Relaxed structures from a DFT study of these cases:
- atomic Cl on the Al/Rh-terminated RhAl(110) surface; 1.3 Cl atoms/nm²
- subsurface interstitial Cl under the Al/Rh-terminated RhAl(110) surface; 1.3 Cl atoms/nm²
- inward diffusion of Cl at the Al/Rh-terminated RhAl(110) surface; 1.3 Cl atoms/nm²
- outward diffusion of Cl at the Al/Rh-terminated RhAl(110) surface; 1.3 Cl atoms/nm²
- the transition state for diffusion of Cl into the Al/Rh-terminated RhAl(110) surface; 1.3 Cl atoms/nm²

They can include metastable forms, forms that only their symmetry keeps from distorting, and reference structures, such as a clean host or a free molecule. Many lattices were held, and may come from another functional. Learned potentials proposed many of the starting structures, and made any amorphous part.

A slab (36 Al, 1 Cl and 36 Rh atoms), relaxed in rev-vdW-DF2 with the first 24 atoms held:
73
Lattice="8.9631 0 0 -2.9877 8.4505 0 0 0 24.1" pbc="T T F"
Rh 4.482 0 5.5
Al 1.992 0.704 5.5
Rh -0.498 1.408 5.5
Al 5.975 2.113 5.5
Rh 3.486 2.817 5.5
Al 0.996 3.521 5.5
Rh -1.494 4.225 5.5
Al 4.979 4.929 5.5
Rh 2.49 5.634 5.5
Al 0 6.338 5.5
Rh -2.49 7.042 5.5
Al 3.984 7.746 5.5
Al 0 0 7.613
Rh 6.473 0.704 7.613
Al 3.984 1.408 7.613
Rh 1.494 2.113 7.613
Al -0.996 2.817 7.613
Rh 5.477 3.521 7.613
Al 2.988 4.225 7.613
Rh 0.498 4.929 7.613
Al -1.992 5.634 7.613
Rh 4.482 6.338 7.613
Al 1.992 7.042 7.613
Rh -0.498 7.746 7.613
Al 1.992 0.705 9.712
Rh -0.496 1.409 9.719
Al 5.976 2.11 9.713
Rh 3.486 2.817 9.719
Al 0.997 3.521 9.712
Rh -1.493 4.225 9.719
Al 4.98 4.93 9.712
Rh 2.489 5.633 9.723
Al 0 6.338 9.713
Rh -2.49 7.042 9.719
Al 3.983 7.748 9.713
Rh 1.491 8.449 9.724
Al -0.002 0.003 11.838
Rh 6.475 0.704 11.823
Al 3.987 1.415 11.842
Rh 1.497 2.114 11.82
Al 7.966 2.812 11.838
Rh 5.478 3.521 11.815
Al 2.991 4.226 11.84
Rh 0.497 4.928 11.825
Al -1.99 5.634 11.837
Rh 4.486 6.34 11.818
Al 1.999 7.039 11.844
Rh -0.5 7.746 11.822
Rh 4.492 0.005 13.894
Rh 8.457 1.404 13.904
Rh 3.49 2.828 13.915
Rh 7.459 4.218 13.894
Rh 2.507 5.628 13.912
Rh -2.491 7.046 13.9
Al 1.993 0.706 13.959
Al 5.976 2.114 13.987
Al 0.987 3.516 13.961
Al 4.981 4.929 13.959
Al 0.008 6.34 13.958
Al 3.987 7.745 13.988
Rh 0.511 4.938 15.945
Rh 6.468 0.703 15.984
Rh 1.49 2.099 15.952
Rh 5.54 3.586 15.985
Rh 4.572 6.325 15.983
Rh -0.475 7.763 15.957
Al 3.986 1.421 16.11
Al -1.906 5.668 16.112
Al 1.999 7.036 16.11
Al 0.017 0 16.16
Al -0.978 2.827 16.154
Al 2.9 4.187 16.18
Cl 4.285 4.679 18.003

A slab (36 Al, 1 Cl and 36 Rh atoms), relaxed in rev-vdW-DF2 with the first 24 atoms held:
73
Lattice="8.9631 0 0 -2.9877 8.4505 0 0 0 24.1" pbc="T T F"
Rh 4.482 0 5.5
Al 1.992 0.704 5.5
Rh -0.498 1.408 5.5
Al 5.975 2.113 5.5
Rh 3.486 2.817 5.5
Al 0.996 3.521 5.5
Rh -1.494 4.225 5.5
Al 4.979 4.929 5.5
Rh 2.49 5.634 5.5
Al 0 6.338 5.5
Rh -2.49 7.042 5.5
Al 3.984 7.746 5.5
Al 0 0 7.613
Rh 6.473 0.704 7.613
Al 3.984 1.408 7.613
Rh 1.494 2.113 7.613
Al -0.996 2.817 7.613
Rh 5.477 3.521 7.613
Al 2.988 4.225 7.613
Rh 0.498 4.929 7.613
Al -1.992 5.634 7.613
Rh 4.482 6.338 7.613
Al 1.992 7.042 7.613
Rh -0.498 7.746 7.613
Rh 4.481 0 9.718
Al 1.993 0.705 9.711
Rh -0.497 1.409 9.717
Al 5.975 2.112 9.712
Rh 3.487 2.818 9.721
Al 0.996 3.521 9.712
Rh 7.468 4.225 9.721
Al 4.98 4.93 9.712
Rh 2.488 5.632 9.723
Al 0 6.338 9.713
Rh -2.489 7.042 9.718
Al 3.983 7.746 9.712
Al 0 -0.001 11.836
Rh 6.472 0.705 11.813
Al 3.984 1.412 11.847
Rh 1.498 2.114 11.818
Al 7.966 2.817 11.838
Rh 5.476 3.521 11.821
Al 2.991 4.222 11.848
Rh 0.495 4.927 11.826
Al -1.99 5.634 11.84
Rh 4.486 6.337 11.818
Al 1.994 7.043 11.841
Rh -0.496 7.748 11.817
Rh 4.485 0.002 13.897
Rh 8.456 1.403 13.886
Rh 3.5 2.822 13.938
Rh 7.462 4.223 13.906
Rh 2.499 5.635 13.897
Rh -2.484 7.045 13.9
Al 1.993 0.706 13.957
Al 5.978 2.11 13.969
Al 0.998 3.52 13.959
Al 4.984 4.934 13.97
Al 0.007 6.34 13.964
Al 3.984 7.746 13.965
Rh 1.483 2.104 15.935
Rh 6.476 0.701 15.954
Rh 5.598 3.566 15.982
Rh 0.525 4.938 15.957
Rh 4.488 6.343 15.953
Rh -0.483 7.758 15.96
Al -0.953 2.819 16.142
Al 0.008 0.003 16.15
Al 3.981 1.404 16.153
Al 2.978 4.227 16.154
Al -1.944 5.663 16.151
Al 1.998 7.045 16.151
Cl 4.273 3.112 18.043

A slab (36 Al, 1 Cl and 36 Rh atoms), relaxed in rev-vdW-DF2 with the first 24 atoms held:
73
Lattice="8.9631 0 0 -2.9877 8.4505 0 0 0 24.1" pbc="T T F"
Rh 4.482 0 5.5
Al 1.992 0.704 5.5
Rh -0.498 1.408 5.5
Al 5.975 2.113 5.5
Rh 3.486 2.817 5.5
Al 0.996 3.521 5.5
Rh -1.494 4.225 5.5
Al 4.979 4.929 5.5
Rh 2.49 5.634 5.5
Al 0 6.338 5.5
Rh -2.49 7.042 5.5
Al 3.984 7.746 5.5
Al 0 0 7.613
Rh 6.473 0.704 7.613
Al 3.984 1.408 7.613
Rh 1.494 2.113 7.613
Al -0.996 2.817 7.613
Rh 5.477 3.521 7.613
Al 2.988 4.225 7.613
Rh 0.498 4.929 7.613
Al -1.992 5.634 7.613
Rh 4.482 6.338 7.613
Al 1.992 7.042 7.613
Rh -0.498 7.746 7.613
Al 1.984 0.718 9.691
Rh -0.495 1.401 9.729
Al 6.021 2.107 9.71
Rh 3.485 2.868 9.681
Rh -1.489 4.211 9.739
Al 4.986 4.94 9.738
Rh 2.5 5.636 9.744
Al 0.011 6.296 9.687
Rh 6.431 7.02 9.683
Rh 1.505 8.44 9.729
Al 0.992 3.531 9.75
Al 3.985 7.75 9.751
Al 4.129 1.593 11.586
Rh -0.63 7.628 11.631
Rh 1.495 2.157 11.815
Al 8.957 0.007 11.891
Rh 6.46 0.685 11.913
Al -0.978 2.83 11.87
Rh 5.507 3.543 11.893
Al 2.995 4.244 11.923
Rh 0.523 4.947 11.898
Al 6.979 5.597 11.867
Rh 4.503 6.333 11.878
Al 2.028 7.023 11.916
Cl 3.25 0.494 13.263
Rh -0.513 1.466 13.919
Rh -2.4 6.979 13.943
Rh -1.446 4.227 13.988
Rh 2.55 5.637 14.003
Al 6.035 2.134 14.128
Rh 3.512 2.902 14.058
Al 1.046 3.513 14.105
Al 5.025 4.919 14.084
Al 0.082 6.292 14.143
Al 4.2 7.719 14.125
Al 1.577 0.669 14.632
Rh 1.928 8.369 14.582
Rh 5.551 3.513 16.11
Rh 0.579 4.933 16.129
Rh 4.581 6.312 16.121
Rh 6.78 0.722 16.281
Rh 1.566 2.22 16.321
Al -0.926 2.875 16.286
Al 3.089 4.257 16.319
Al -1.921 5.614 16.294
Rh -0.396 7.67 16.265
Al 4.057 1.443 16.469
Al 2.153 6.923 16.579
Al -2.869 8.308 16.722

A slab (36 Al, 1 Cl and 36 Rh atoms), relaxed in rev-vdW-DF2 with the first 24 atoms held:
73
Lattice="8.9631 0 0 -2.9877 8.4505 0 0 0 24.1" pbc="T T F"
Rh 4.482 0 5.5
Al 1.992 0.704 5.5
Rh -0.498 1.408 5.5
Al 5.975 2.113 5.5
Rh 3.486 2.817 5.5
Al 0.996 3.521 5.5
Rh -1.494 4.225 5.5
Al 4.979 4.929 5.5
Rh 2.49 5.634 5.5
Al 0 6.338 5.5
Rh -2.49 7.042 5.5
Al 3.984 7.746 5.5
Al 0 0 7.613
Rh 6.473 0.704 7.613
Al 3.984 1.408 7.613
Rh 1.494 2.113 7.613
Al -0.996 2.817 7.613
Rh 5.477 3.521 7.613
Al 2.988 4.225 7.613
Rh 0.498 4.929 7.613
Al -1.992 5.634 7.613
Rh 4.482 6.338 7.613
Al 1.992 7.042 7.613
Rh -0.498 7.746 7.613
Al 1.947 0.71 9.709
Rh -0.499 1.417 9.729
Al 5.984 2.099 9.69
Rh 3.475 2.827 9.728
Rh -1.452 4.248 9.683
Al 4.969 4.97 9.688
Rh 2.481 5.631 9.745
Al -0.006 6.326 9.738
Rh -2.494 7.055 9.737
Al 3.988 7.736 9.75
Rh 1.494 8.4 9.682
Al 0.996 3.517 9.751
Al 3.837 1.228 11.586
Rh 5.609 3.637 11.634
Rh 6.474 0.658 11.81
Rh 1.509 2.132 11.911
Al -0.988 2.811 11.891
Al 2.955 4.24 11.921
Rh 0.479 4.934 11.877
Al -2 5.67 11.864
Rh 4.457 6.32 11.898
Al 1.985 7.023 11.922
Rh -0.527 7.724 11.891
Al 5.957 8.436 11.868
Cl 4.74 2.302 13.268
Rh 8.482 1.35 13.913
Rh 7.384 4.295 13.939
Rh 2.429 5.631 14.005
Rh 6.426 7.041 13.987
Al 1.932 0.684 14.124
Al 0.783 3.549 14.128
Al 4.899 4.973 14.143
Al -0.044 6.35 14.085
Al 3.936 7.757 14.106
Rh 1.467 8.363 14.059
Rh 3.062 2.895 14.568
Al 6.408 2.167 14.653
Rh 0.394 4.96 16.124
Rh 4.4 6.335 16.128
Rh -0.574 7.76 16.11
Rh 6.4 0.598 16.325
Rh 1.188 2.105 16.275
Rh 5.374 3.602 16.272
Al 6.9 5.658 16.297
Al 1.89 7.01 16.318
Al 5.906 8.398 16.285
Al 3.91 1.38 16.467
Al 2.824 4.34 16.568
Al 7.852 2.966 16.753

A slab (36 Al, 1 Cl and 36 Rh atoms), relaxed in rev-vdW-DF2 with the first 24 atoms held:
73
Lattice="8.9631 0 0 -2.9877 8.4505 0 0 0 24.1" pbc="T T F"
Rh 4.482 0 5.5
Al 1.992 0.704 5.5
Rh -0.498 1.408 5.5
Al 5.975 2.113 5.5
Rh 3.486 2.817 5.5
Al 0.996 3.521 5.5
Rh -1.494 4.225 5.5
Al 4.979 4.929 5.5
Rh 2.49 5.634 5.5
Al 0 6.338 5.5
Rh -2.49 7.042 5.5
Al 3.984 7.746 5.5
Al 0 0 7.613
Rh 6.473 0.704 7.613
Al 3.984 1.408 7.613
Rh 1.494 2.113 7.613
Al -0.996 2.817 7.613
Rh 5.477 3.521 7.613
Al 2.988 4.225 7.613
Rh 0.498 4.929 7.613
Al -1.992 5.634 7.613
Rh 4.482 6.338 7.613
Al 1.992 7.042 7.613
Rh -0.498 7.746 7.613
Al 4.993 4.857 9.639
Rh -2.427 7.062 9.65
Al 3.949 7.81 9.641
Rh 4.458 0.008 9.742
Al 1.98 0.704 9.737
Rh 8.455 1.423 9.745
Rh 3.473 2.796 9.74
Al 0.986 3.529 9.746
Rh 7.465 4.209 9.748
Rh 2.458 5.624 9.724
Al -0.003 6.324 9.742
Al 5.96 2.106 9.769
Rh 4.64 6.391 11.44
Al -0.01 0.03 11.873
Rh 6.441 0.665 11.883
Al 3.969 1.402 11.937
Rh 1.473 2.102 11.876
Al 7.924 2.804 11.89
Rh 5.432 3.528 11.883
Al 2.945 4.173 11.856
Rh 0.502 4.924 11.9
Al -1.972 5.606 11.888
Al 1.909 7.053 11.863
Rh -0.538 7.745 11.872
Cl 3.933 6.147 13.477
Rh 8.409 1.406 13.969
Rh 3.396 2.808 14.024
Rh 7.433 4.177 13.978
Rh 6.402 7.041 13.978
Rh 1.404 8.401 14.023
Al 1.915 0.666 14.069
Al 5.878 2.076 14.146
Al 0.884 3.428 14.101
Al -0.199 6.339 14.109
Al 5.128 4.602 14.395
Rh 2.052 5.504 14.387
Al 3.874 8.095 14.405
Rh 1.389 2.052 16.089
Rh -0.61 7.733 16.111
Rh 0.234 4.855 16.235
Rh 6.3 0.732 16.343
Al 7.876 2.743 16.333
Rh 5.373 3.403 16.334
Rh 4.361 6.32 16.267
Al 3.827 1.36 16.356
Al 2.86 4.137 16.428
Al 6.814 5.651 16.383
Al 5.876 8.408 16.382
Al 1.825 7.043 16.452

A slab (36 Al, 1 Cl and 36 Rh atoms), relaxed in rev-vdW-DF2 with the first 24 atoms held:
73
Lattice="8.9631 0 0 -2.9877 8.4505 0 0 0 24.1" pbc="T T F"
Rh 4.482 0 5.5
Al 1.992 0.704 5.5
Rh -0.498 1.408 5.5
Al 5.975 2.113 5.5
Rh 3.486 2.817 5.5
Al 0.996 3.521 5.5
Rh -1.494 4.225 5.5
Al 4.979 4.929 5.5
Rh 2.49 5.634 5.5
Al 0 6.338 5.5
Rh -2.49 7.042 5.5
Al 3.984 7.746 5.5
Al 0 0 7.613
Rh 6.473 0.704 7.613
Al 3.984 1.408 7.613
Rh 1.494 2.113 7.613
Al -0.996 2.817 7.613
Rh 5.477 3.521 7.613
Al 2.988 4.225 7.613
Rh 0.498 4.929 7.613
Al -1.992 5.634 7.613
Rh 4.482 6.338 7.613
Al 1.992 7.042 7.613
Rh -0.498 7.746 7.613
Rh 4.451 0.04 9.683
Al 1.973 0.708 9.737
Rh -0.492 1.412 9.729
Rh 3.476 2.81 9.741
Rh 7.47 4.205 9.74
Al 4.999 4.882 9.681
Rh 2.483 5.621 9.743
Al -0.032 6.308 9.705
Rh -2.441 7.047 9.68
Al 3.98 7.763 9.693
Al 5.97 2.119 9.752
Al 0.992 3.522 9.751
Rh 4.691 6.318 11.623
Al 1.723 7.101 11.599
Rh 6.433 0.735 11.818
Al 8.94 0.022 11.879
Al 3.958 1.413 11.93
Rh 1.483 2.107 11.871
Al 7.934 2.813 11.873
Rh 5.446 3.512 11.902
Al 2.982 4.185 11.905
Rh 0.513 4.911 11.932
Al -1.944 5.585 11.888
Rh -0.558 7.751 11.892
Cl 3.161 6.787 13.212
Rh 8.429 1.43 13.922
Rh 6.437 6.984 13.95
Rh 3.437 2.794 14.01
Rh 7.414 4.179 13.995
Rh 4.369 0.024 14.064
Al 1.928 0.663 14.096
Al 5.924 2.057 14.112
Al 0.895 3.419 14.106
Al -0.092 6.281 14.138
Al 4.948 4.862 14.155
Rh 2.215 5.356 14.587
Al 4.278 7.974 14.636
Rh 1.406 2.027 16.11
Rh 5.407 3.473 16.134
Rh -0.575 7.693 16.129
Rh 6.304 0.732 16.328
Al 3.853 1.372 16.321
Al 7.879 2.721 16.294
Rh 0.268 4.796 16.274
Al 6.865 5.615 16.268
Rh 4.433 6.253 16.283
Al 1.88 7.032 16.5
Al 2.931 4.037 16.558
Al 5.979 8.394 16.65

A slab (36 Al, 1 Cl and 36 Rh atoms), relaxed in rev-vdW-DF2 with the first 24 atoms held:
73
Lattice="8.9631 0 0 -2.9877 8.4505 0 0 0 24.1" pbc="T T F"
Rh 4.482 0 5.5
Al 1.992 0.704 5.5
Rh -0.498 1.408 5.5
Al 5.975 2.113 5.5
Rh 3.486 2.817 5.5
Al 0.996 3.521 5.5
Rh -1.494 4.225 5.5
Al 4.979 4.929 5.5
Rh 2.49 5.634 5.5
Al 0 6.338 5.5
Rh -2.49 7.042 5.5
Al 3.984 7.746 5.5
Al 0 0 7.613
Rh 6.473 0.704 7.613
Al 3.984 1.408 7.613
Rh 1.494 2.113 7.613
Al -0.996 2.817 7.613
Rh 5.477 3.521 7.613
Al 2.988 4.225 7.613
Rh 0.498 4.929 7.613
Al -1.992 5.634 7.613
Rh 4.482 6.338 7.613
Al 1.992 7.042 7.613
Rh -0.498 7.746 7.613
Al 2.037 0.699 9.71
Rh -0.498 1.46 9.682
Rh 3.491 2.803 9.739
Al 1.003 3.532 9.737
Rh -1.483 4.227 9.744
Al 4.991 4.888 9.686
Rh 2.447 5.611 9.682
Rh -2.478 7.033 9.73
Al 3.975 7.761 9.69
Rh 1.496 8.443 9.729
Al 5.971 2.122 9.75
Al 0.001 6.342 9.751
Al 0.144 0.188 11.59
Rh 4.347 6.22 11.628
Rh 6.475 0.748 11.815
Al 4.004 1.422 11.871
Rh 1.525 2.136 11.892
Al -0.989 2.834 11.925
Rh 5.502 3.539 11.896
Al 2.996 4.189 11.867
Rh 0.521 4.925 11.879
Al -1.952 5.612 11.912
Al 1.985 7.05 11.892
Rh -0.511 7.728 11.914
Cl 5.249 7.523 13.259
Rh 4.469 0.058 13.92
Rh 2.58 5.573 13.944
Rh 3.535 2.82 13.988
Rh -1.434 4.234 14.003
Al 2.055 0.728 14.128
Rh -0.466 1.494 14.063
Al 6.027 2.105 14.103
Al 1.042 3.512 14.083
Al 5.062 4.883 14.143
Al 0.218 6.311 14.127
Rh -2.051 6.972 14.587
Al 3.577 7.715 14.625
Rh 1.569 2.106 16.113
Rh 5.56 3.527 16.128
Rh 0.6 4.901 16.122
Rh 6.543 0.81 16.319
Al 4.055 1.469 16.289
Al -0.896 2.848 16.319
Al 3.06 4.207 16.298
Rh 4.586 6.265 16.263
Rh -0.188 7.764 16.285
Al 0.072 0.04 16.472
Al -1.832 5.517 16.579
Al 2.113 6.902 16.713

A slab (36 Al, 1 Cl and 36 Rh atoms), relaxed in rev-vdW-DF2 with the first 24 atoms held:
73
Lattice="8.9631 0 0 -2.9877 8.4505 0 0 0 24.1" pbc="T T F"
Rh 4.482 0 5.5
Al 1.992 0.704 5.5
Rh -0.498 1.408 5.5
Al 5.975 2.113 5.5
Rh 3.486 2.817 5.5
Al 0.996 3.521 5.5
Rh -1.494 4.225 5.5
Al 4.979 4.929 5.5
Rh 2.49 5.634 5.5
Al 0 6.338 5.5
Rh -2.49 7.042 5.5
Al 3.984 7.746 5.5
Al 0 0 7.613
Rh 6.473 0.704 7.613
Al 3.984 1.408 7.613
Rh 1.494 2.113 7.613
Al -0.996 2.817 7.613
Rh 5.477 3.521 7.613
Al 2.988 4.225 7.613
Rh 0.498 4.929 7.613
Al -1.992 5.634 7.613
Rh 4.482 6.338 7.613
Al 1.992 7.042 7.613
Rh -0.498 7.746 7.613
Rh 4.508 0.01 9.698
Al 2.006 0.702 9.72
Rh -0.502 1.419 9.707
Al 5.977 2.117 9.729
Rh 3.485 2.818 9.723
Al 0.992 3.523 9.726
Rh -1.494 4.228 9.726
Al 4.973 4.926 9.718
Rh 2.464 5.625 9.698
Al 0.003 6.34 9.718
Rh -2.487 7.032 9.723
Al 3.978 7.736 9.721
Al -0.004 0.01 11.74
Rh 6.479 0.695 11.846
Al 3.996 1.412 11.839
Rh 1.497 2.106 11.839
Al 7.959 2.837 11.849
Rh 5.475 3.526 11.836
Al 2.98 4.228 11.845
Rh 0.498 4.935 11.84
Rh 4.467 6.304 11.809
Al 1.992 7.033 11.841
Rh -0.468 7.736 11.805
Al -1.993 5.642 11.891
Rh 4.468 0.004 13.912
Rh -0.514 1.465 13.885
Rh 3.517 2.852 13.923
Rh -1.489 4.212 13.934
Rh 2.467 5.608 13.923
Al 2.108 0.789 13.988
Al 5.973 2.111 14.018
Al 1 3.52 14.011
Al 3.854 7.696 14.004
Al 5.013 4.932 14.072
Al -0.017 6.308 14.075
Cl -2.697 7.638 14.145
Rh 6.785 6.127 15.909
Rh 6.489 0.632 16.006
Rh 1.512 2.059 16.011
Al 8.014 2.643 16.108
Rh 5.531 3.5 16.082
Rh 0.481 4.847 16.081
Rh 4.232 6.25 16.101
Rh -0.319 7.893 16.074
Al 4.07 1.491 16.218
Al 2.943 4.154 16.211
Al 1.92 7.01 16.192
Al 5.949 8.439 16.65
Al -1.617 4.623 17.574
